Relaxed crystal structures

ScCuZn (Amm2), relaxed in r2SCAN:
{"group": "Amm2", "cell": {"a": 8.269, "b": 5.116, "c": 8.825}, "sites": [["Sc", "4c", 0.1861, 0, 0], ["Sc", "4c", 0.2993, 0, 0.3317], ["Cu", "4c", 0.2507, 0, 0.6675], ["Cu", "4d", 0, 0.2497, 0.2545], ["Zn", "2a", 0, 0, 0.5051], ["Zn", "2b", 0.5, 0, 0.8344], ["Zn", "4e", 0.5, 0.2483, 0.0821]]}

TiCuAl (Amm2), relaxed in r2SCAN:
{"group": "Amm2", "cell": {"a": 7.914, "b": 5.053, "c": 8.711}, "sites": [["Ti", "4c", 0.1795, 0, 0], ["Ti", "4c", 0.3086, 0, 0.3288], ["Cu", "4c", 0.2512, 0, 0.6665], ["Cu", "4d", 0, 0.2457, 0.2556], ["Al", "2a", 0, 0, 0.5018], ["Al", "2b", 0.5, 0, 0.8334], ["Al", "4e", 0.5, 0.2472, 0.0797]]}

TiCuAl (Amm2), no spin, relaxed in r2SCAN:
{"group": "Amm2", "cell": {"a": 7.884, "b": 5.032, "c": 8.708}, "sites": [["Ti", "4c", 0.1785, 0, 0], ["Ti", "4c", 0.3079, 0, 0.3307], ["Cu", "4c", 0.2503, 0, 0.6672], ["Cu", "4d", 0, 0.2447, 0.2569], ["Al", "2a", 0, 0, 0.5025], ["Al", "2b", 0.5, 0, 0.8356], ["Al", "4e", 0.5, 0.2457, 0.0813]]}

MgCuP (Pnma), relaxed in r2SCAN:
{"group": "Pnma", "cell": {"a": 6.495, "b": 3.824, "c": 7.088}, "sites": [["Mg", "4c", 0.0311, 0.25, 0.6802], ["Cu", "4c", 0.1254, 0.25, 0.0615], ["P", "4c", 0.7537, 0.25, 0.1215]]}

CuBeP (F-43m), relaxed in r2SCAN:
{"group": "F-43m", "cell": {"a": 5.324}, "sites": [["P", "4a", 0, 0, 0], ["Be", "4c", 0.25, 0.25, 0.25], ["Cu", "4d", 0.75, 0.75, 0.75]]}

CuBeP (P4/nmm), no spin, relaxed in r2SCAN:
{"group": "P4/nmm", "origin": 2, "cell": {"a": 3.728, "c": 5.384}, "sites": [["Be", "2a", 0.75, 0.25, 0], ["Cu", "2b", 0.75, 0.25, 0.5], ["P", "2c", 0.25, 0.25, 0.2223]]}
